Relaxed structures from a DFT study of SiMe3(NMe2) adsorbed on a free monolayer of h-BN

They can include metastable forms and reference structures, such as a clean host or a free molecule. Learned potentials proposed many of the starting structures, and made any amorphous part.

A slab (B25C5H15N26Si), relaxed in r2SCAN+rVV10 with the first atom held:
72
Lattice="12.5026 0 0 -6.2513 10.8276 0 0 0 21" pbc="T T F"
B 0 1.444 5.028
N 1.251 0.722 5.028
N 3.751 0.722 5.02
N 6.252 0.722 5.016
N 8.752 0.722 5.017
N 11.253 0.722 5.028
B 2.501 1.444 5.027
B 5.002 1.444 5.019
B 7.502 1.444 5.01
B 10.002 1.444 5.018
N 0 2.888 5.024
N 2.501 2.888 5.031
N 5.002 2.888 5.021
N 7.502 2.887 4.994
N 10.003 2.888 5.004
B -1.25 3.61 5.007
B 1.251 3.609 5.025
B 3.752 3.609 5.026
B 6.252 3.609 5.007
B 8.753 3.61 4.987
N -1.25 5.053 4.992
N 1.251 5.053 5.019
N 3.752 5.053 5.024
N 6.253 5.053 5.008
N 8.753 5.052 4.974
B -2.501 5.776 4.984
B 0 5.774 5.002
B 2.501 5.775 5.022
B 5.002 5.775 5.014
B 7.504 5.775 4.991
N -2.499 7.219 4.971
N 0.001 7.218 5
N 2.501 7.218 5.02
N 5.002 7.218 5.01
N 7.502 7.219 4.987
B -3.749 7.939 4.989
B -1.251 7.94 4.988
B 1.251 7.94 5.013
B 3.752 7.94 5.02
B 6.253 7.94 5.003
N -3.75 9.384 5
N -1.25 9.384 5.002
N 1.251 9.384 5.017
N 3.752 9.384 5.024
N 6.252 9.384 5.018
B -5 10.106 5.016
B -2.501 10.106 5.006
B 0.001 10.106 5.012
B 2.501 10.106 5.021
B 5.002 10.106 5.025
H 7.96 3.923 7.545
H 6.277 6.67 7.53
H -1.235 6.505 7.605
H -2.493 8.498 7.597
H -1.912 5.002 8.235
H -4.146 8.536 8.217
N -3.207 6.656 8.304
C -1.876 6.082 8.388
C -3.156 8.106 8.378
C 8.007 4.039 8.629
C 6.379 6.633 8.617
H 8.893 3.511 8.987
H 5.542 6.05 9.009
H 6.272 7.649 9
H 7.136 3.532 9.054
Si 7.993 5.84 9.123
H -2.772 8.476 9.344
H -1.38 6.278 9.353
C 8.165 5.959 10.988
H 9.097 5.503 11.333
H 8.163 7 11.322
H 7.343 5.45 11.498

A slab (B25C5H15N26Si), relaxed in r2SCAN+rVV10 with the first atom held:
72
Lattice="12.5026 0 0 -6.2513 10.8276 0 0 0 21" pbc="T T F"
B 0 1.444 5.028
N 1.251 0.721 5.037
N 3.751 0.72 5.045
N 6.252 0.72 5.037
N 8.752 0.721 5.022
N 11.253 0.721 5.03
B 2.501 1.442 5.038
B 5.002 1.442 5.04
B 7.502 1.442 5.023
B 10.003 1.444 5.02
N 0.001 2.886 5.018
N 2.501 2.886 5.034
N 5.002 2.886 5.037
N 7.502 2.886 5.016
N 10.002 2.886 5.01
B -1.25 3.607 5.038
B 1.25 3.608 5.021
B 3.752 3.608 5.036
B 6.252 3.608 5.028
B 8.754 3.607 5.008
N -1.249 5.052 5.033
N 1.251 5.052 5.02
N 3.752 5.052 5.037
N 6.252 5.051 5.032
N 8.753 5.052 5.007
B -2.498 5.773 5.023
B 0 5.773 5.034
B 2.501 5.773 5.033
B 5.002 5.773 5.039
B 7.503 5.773 5.025
N -2.5 7.217 5.039
N 0.001 7.217 5.045
N 2.501 7.217 5.043
N 5.002 7.217 5.046
N 7.502 7.217 5.04
B -3.75 7.939 5.043
B -1.249 7.939 5.046
B 1.251 7.939 5.045
B 3.752 7.939 5.046
B 6.252 7.939 5.046
N -3.75 9.383 5.049
N 1.251 9.383 5.045
N 3.752 9.383 5.045
N 6.252 9.383 5.048
B -5 10.105 5.045
B -2.5 10.104 5.048
B 0.001 10.104 5.045
B 2.501 10.105 5.038
B 5.002 10.105 5.041
N -1.25 9.383 5.05
H 8.757 2.08 7.521
H 9.26 5.293 7.6
H 0.44 1.869 7.662
H 0.788 4.197 7.67
H 11.433 1.169 8.249
N -0.974 3.268 8.328
H -0.454 5.304 8.258
C -0.342 1.963 8.423
C 0.011 4.331 8.431
C 8.835 2.136 8.609
C 9.317 5.167 8.683
H 9.142 1.155 8.975
H 7.835 2.331 9.004
Si 10.004 3.492 9.143
H 8.304 5.271 9.081
H -2.594 5.988 9.091
H 0.136 1.785 9.401
H 0.517 4.358 9.41
C 10.204 3.41 11.007
H 10.591 2.438 11.322
H -1.607 4.175 11.371
H 9.25 3.562 11.517

A slab (B25C5H15N26Si), relaxed in r2SCAN+rVV10 with the first atom held:
72
Lattice="12.5026 0 0 -6.2513 10.8276 0 0 0 21" pbc="T T F"
B 0 1.444 5.028
N 1.25 0.722 5.031
N 3.751 0.722 5.024
N 6.251 0.723 5.022
N 8.752 0.722 5.033
N 11.252 0.722 5.036
B 2.5 1.444 5.029
B 5.001 1.444 5.028
B 7.501 1.444 5.032
B 10.002 1.444 5.036
N 0 2.887 5.015
N 2.5 2.888 5.03
N 5.001 2.888 5.038
N 7.502 2.888 5.04
N 10.002 2.888 5.035
B -1.25 3.611 5.022
B 1.25 3.611 5.017
B 3.751 3.61 5.034
B 6.251 3.61 5.04
B 8.752 3.61 5.035
N -1.251 5.053 5.014
N 1.25 5.053 5.013
N 3.75 5.053 5.034
N 6.251 5.053 5.041
N 8.752 5.053 5.025
B -2.499 5.774 5.004
B 0 5.776 5.022
B 2.499 5.775 5.022
B 5.001 5.775 5.039
B 7.502 5.775 5.031
N -2.501 7.219 4.982
N 0 7.22 4.989
N 2.5 7.219 5.021
N 5.001 7.219 5.04
N 7.502 7.219 5.025
B -3.751 7.94 5.005
B -1.249 7.94 4.984
B 1.249 7.94 5.003
B 3.75 7.94 5.032
B 6.251 7.941 5.035
N -3.751 9.384 5.015
N -1.25 9.385 4.993
N 1.25 9.385 5.004
N 3.751 9.384 5.035
N 6.251 9.384 5.036
B -5.001 10.106 5.028
B -2.5 10.106 5.01
B 0 10.107 5.004
B 2.5 10.106 5.025
B 5.001 10.106 5.037
H 0.025 8.764 7.482
H -2.599 6.804 7.572
H 0.213 3.781 7.658
H 2.135 5.149 7.688
H -1.344 4.384 8.228
N 0.235 5.768 8.328
H 2.061 6.81 8.283
C -0.269 4.408 8.416
C 1.683 5.799 8.446
C 0.002 8.685 8.57
C -2.469 6.864 8.654
H 1.011 8.872 8.943
H -0.636 9.489 8.947
H -3.024 7.738 9.005
H -2.935 5.984 9.102
Si -0.669 7.031 9.122
H -0.08 3.938 9.396
H 2.043 5.45 9.429
C -0.523 6.917 10.989
H 0.514 7.018 11.318
H -0.897 5.96 11.362
H -1.099 7.706 11.48
